Relaxed structures: I4/mmm RbAgO(110) on I41/a CaMoO4(001)

2 cells of RbAgO(110) on 3 of CaMoO4(001), with [1-1-1] along [110]; the film is strained by +4.6% and −3.9% in the plane and −0.1% along its normal. The learned potential PET-MAD placed the film on the substrate, for up to three pairs of terminations. DFT then relaxed up to 6 Å on each side of the interface, with the rest of the substrate held and the rest of the film rigid, and the same atoms of each slab alone.

The interface (24 Ag, 21 Ca, 21 Mo, 108 O and 24 Rb atoms), relaxed in r2SCAN+rVV10:
198
Lattice="5.2092 5.2092 0 -10.4184 5.2092 0 0 0 53.76" pbc="T T F"
O -4.334 4.057 6.748
O 0.876 4.057 6.748
O -4.334 9.266 6.748
O -0.882 1.164 6.75
O -6.092 6.373 6.75
O -0.882 6.373 6.75
Mo -0.004 0.004 7.723
Mo -5.213 5.213 7.723
Mo -0.004 5.213 7.723
Ca -2.607 2.605 7.777
Ca 2.602 2.605 7.777
Ca -2.608 7.814 7.777
O -6.495 4.317 8.626
O -1.286 4.317 8.626
O 3.923 4.317 8.626
O -9.135 6.103 8.627
O -3.926 6.103 8.627
O 1.283 6.103 8.627
O -1.254 1.758 9.562
O -3.954 3.451 9.565
O 1.255 3.451 9.565
O -6.463 6.967 9.562
O -1.254 6.967 9.562
O -3.954 8.66 9.565
Mo -5.209 2.604 10.505
Mo 0 2.604 10.505
Ca -7.816 5.21 10.5
Ca -2.607 5.21 10.5
Ca 2.603 5.21 10.5
Mo -5.209 7.814 10.505
O 0.802 1.357 11.476
O -6.012 3.852 11.476
O -0.803 3.852 11.476
O -4.407 6.566 11.476
O 0.802 6.566 11.476
O -6.012 9.061 11.476
O -1.805 1.343 12.386
O -3.404 3.867 12.386
O 1.805 3.867 12.386
O -7.015 6.552 12.386
O -1.805 6.552 12.386
O -3.404 9.076 12.386
Ca 0 0 13.354
Mo -2.605 2.605 13.354
Mo 2.605 2.605 13.354
Ca -5.209 5.209 13.354
Ca 0 5.209 13.354
Mo -2.605 7.814 13.354
O 1.343 1.805 14.322
O -6.552 3.404 14.322
O -1.343 3.404 14.322
O -3.867 7.015 14.322
O 1.343 7.015 14.322
O -6.552 8.613 14.322
O -1.343 0.799 15.212
O -3.867 4.41 15.212
O 1.343 4.41 15.212
O -6.552 6.008 15.212
O -1.343 6.008 15.212
O -3.866 9.619 15.212
Ca -5.209 2.605 16.18
Ca 0 2.605 16.18
Mo -7.814 5.209 16.18
Mo -2.605 5.209 16.18
Mo 2.605 5.209 16.18
Ca -5.209 7.814 16.18
O -7.015 3.947 17.148
O -1.805 3.947 17.148
O 3.404 3.947 17.148
O -8.613 6.471 17.148
O -3.404 6.471 17.148
O 1.805 6.471 17.148
O -0.799 1.262 18.038
O -4.41 3.947 18.038
O 0.799 3.947 18.038
O -6.008 6.471 18.038
O -0.799 6.471 18.038
O -4.41 9.156 18.038
Mo 0 0 19.006
Ca -2.605 2.605 19.006
Ca 2.605 2.605 19.006
Mo -5.209 5.209 19.006
Mo 0 5.209 19.006
Ca -2.605 7.814 19.006
O -6.471 4.41 19.974
O -1.262 4.41 19.974
O 3.947 4.41 19.974
O -9.157 6.008 19.974
O -3.947 6.008 19.974
O 1.262 6.008 19.974
O -1.251 1.797 20.877
O -3.974 3.405 20.887
O 1.245 3.408 20.882
O -6.449 7.004 20.881
O -1.233 7.006 20.889
O -3.962 8.614 20.879
Mo -0.003 2.599 21.85
Ca -7.809 5.204 21.849
Ca 2.595 5.2 21.849
Ca -2.603 5.207 21.853
Mo -5.205 7.809 21.855
Mo 0.003 7.808 21.876
O 0.847 1.355 22.805
O -6.082 3.831 22.824
O -0.847 3.832 22.816
O -4.356 6.579 22.824
O 0.86 6.564 22.833
O -6.064 9.051 22.804
O -1.74 1.278 23.705
O -3.528 3.906 23.667
O 1.728 3.888 23.73
O -6.926 6.494 23.708
O -1.71 6.475 23.701
O -3.481 9.135 23.705
Mo -2.649 2.594 24.547
Ca 5.188 5.199 24.586
Mo -7.814 7.781 24.597
Mo -2.574 7.818 24.551
Ca -5.196 5.216 24.701
Ca 0.011 5.169 24.696
O 1.429 1.712 25.578
O -6.584 3.382 25.562
O -1.511 3.462 25.552
O -3.721 7.001 25.591
O 1.396 7.023 25.597
O -6.628 8.598 25.593
Rb -1.902 6.89 28.054
Rb -5.361 8.344 28.123
Rb -2.68 3.194 28.157
O -0.245 4.554 28.185
Ag -6.256 5.011 28.213
Ag 1.722 5.088 28.159
O -4.301 5.564 28.241
Rb 0.885 1.727 28.303
O -8.196 4.4 28.312
O 3.679 5.676 28.252
Ag -0.225 4.436 30.245
Ag -8.117 4.315 30.349
Ag -4.302 5.636 30.293
Ag 3.593 5.681 30.301
O -0.256 4.265 32.296
O -4.262 5.719 32.342
O -8.075 4.249 32.393
Ag -6.169 4.986 32.39
Ag 1.654 4.989 32.354
O 3.56 5.721 32.353
Rb 0.914 1.569 32.504
Rb -2.831 3.205 32.504
Rb -1.691 6.778 32.504
Rb -5.436 8.414 32.504
Rb -8.201 4.174 35.135
Rb -0.387 4.174 35.135
Rb -4.133 5.81 35.133
Rb 3.681 5.81 35.133
O 1.051 1.629 35.295
O -2.967 3.142 35.294
O -1.554 6.838 35.295
Ag -7.47 7.596 35.291
Ag 0.344 7.596 35.291
O -5.571 8.351 35.294
Ag 1.041 1.614 37.342
Ag -2.959 3.159 37.341
Ag -1.564 6.824 37.342
Ag -5.564 8.368 37.341
O 1.051 1.629 39.389
O -2.967 3.141 39.387
O -1.554 6.838 39.389
Ag -7.47 7.595 39.394
Ag 0.344 7.595 39.394
O -5.572 8.35 39.387
Rb -8.202 4.174 39.549
Rb -0.388 4.174 39.549
Rb -4.133 5.809 39.549
Rb 3.68 5.809 39.549
Rb 0.915 1.569 42.18
Rb -2.831 3.205 42.178
Rb -1.689 6.779 42.18
Rb -5.435 8.414 42.178
O -8.066 4.234 42.34
O -0.252 4.234 42.34
Ag -6.168 4.991 42.336
Ag 1.646 4.991 42.336
O -4.269 5.747 42.339
O 3.545 5.747 42.339
Ag -8.096 4.254 44.388
Ag -0.282 4.254 44.388
Ag -4.237 5.723 44.385
Ag 3.577 5.723 44.385
O -8.102 4.303 46.435
O -0.289 4.303 46.435
O -4.234 5.661 46.429
O 3.579 5.661 46.429
Ag -6.169 4.981 46.457
Ag 1.645 4.981 46.457
Rb -2.731 3.186 46.747
Rb -5.335 8.396 46.747
Rb 0.808 1.575 46.75
Rb -1.797 6.784 46.75

The strained slab of I4/mmm RbAgO(110) alone (24 Ag, 24 O and 24 Rb atoms), relaxed in r2SCAN+rVV10:
72
Lattice="5.2092 5.2092 0 -10.4184 5.2092 0 0 0 32" pbc="T T F"
Rb 0.804 1.553 6.658
Rb -2.739 3.161 6.667
Rb -1.8 6.762 6.661
Rb -5.343 8.371 6.668
O -8.104 4.282 6.908
O -0.29 4.28 6.907
Ag -6.178 4.967 6.895
Ag 1.637 4.964 6.894
O -4.251 5.648 6.906
O 3.563 5.648 6.905
Ag -8.087 4.234 8.956
Ag -0.273 4.233 8.955
Ag -4.254 5.673 8.954
Ag 3.56 5.673 8.954
O -8.07 4.203 11.002
O -0.256 4.203 11.001
Ag -6.164 4.943 11.012
Ag 1.65 4.943 11.012
O -4.258 5.683 11.001
O 3.556 5.683 11
Rb 0.919 1.521 11.158
Rb -2.826 3.157 11.157
Rb -1.686 6.73 11.158
Rb -5.431 8.366 11.157
Rb -8.196 4.126 13.788
Rb -0.382 4.126 13.788
Rb -4.128 5.762 13.787
Rb 3.686 5.762 13.787
O 1.055 1.581 13.949
O -2.962 3.094 13.948
O -1.549 6.791 13.949
Ag -7.465 7.548 13.945
Ag 0.348 7.548 13.945
O -5.567 8.303 13.948
Ag 1.045 1.567 15.995
Ag -2.955 3.111 15.994
Ag -1.559 6.776 15.995
Ag -5.559 8.32 15.994
O 1.056 1.581 18.042
O -2.962 3.093 18.041
O -1.549 6.79 18.042
Ag -7.465 7.547 18.047
Ag 0.348 7.547 18.047
O -5.567 8.303 18.041
Rb -8.197 4.126 18.203
Rb -0.383 4.126 18.203
Rb -4.129 5.762 18.202
Rb 3.685 5.762 18.202
Rb 0.92 1.522 20.833
Rb -2.826 3.157 20.831
Rb -1.685 6.731 20.833
Rb -5.431 8.367 20.831
O -8.061 4.186 20.994
O -0.247 4.186 20.994
Ag -6.163 4.943 20.989
Ag 1.651 4.943 20.989
O -4.264 5.699 20.993
O 3.55 5.699 20.993
Ag -8.091 4.206 23.042
Ag -0.277 4.206 23.042
Ag -4.232 5.676 23.038
Ag 3.582 5.676 23.038
O -8.098 4.256 25.088
O -0.284 4.256 25.088
Ag -6.164 4.933 25.111
Ag 1.65 4.933 25.111
O -4.229 5.613 25.083
O 3.584 5.613 25.083
Rb 0.812 1.527 25.404
Rb -2.726 3.139 25.401
Rb -1.792 6.737 25.404
Rb -5.33 8.348 25.401
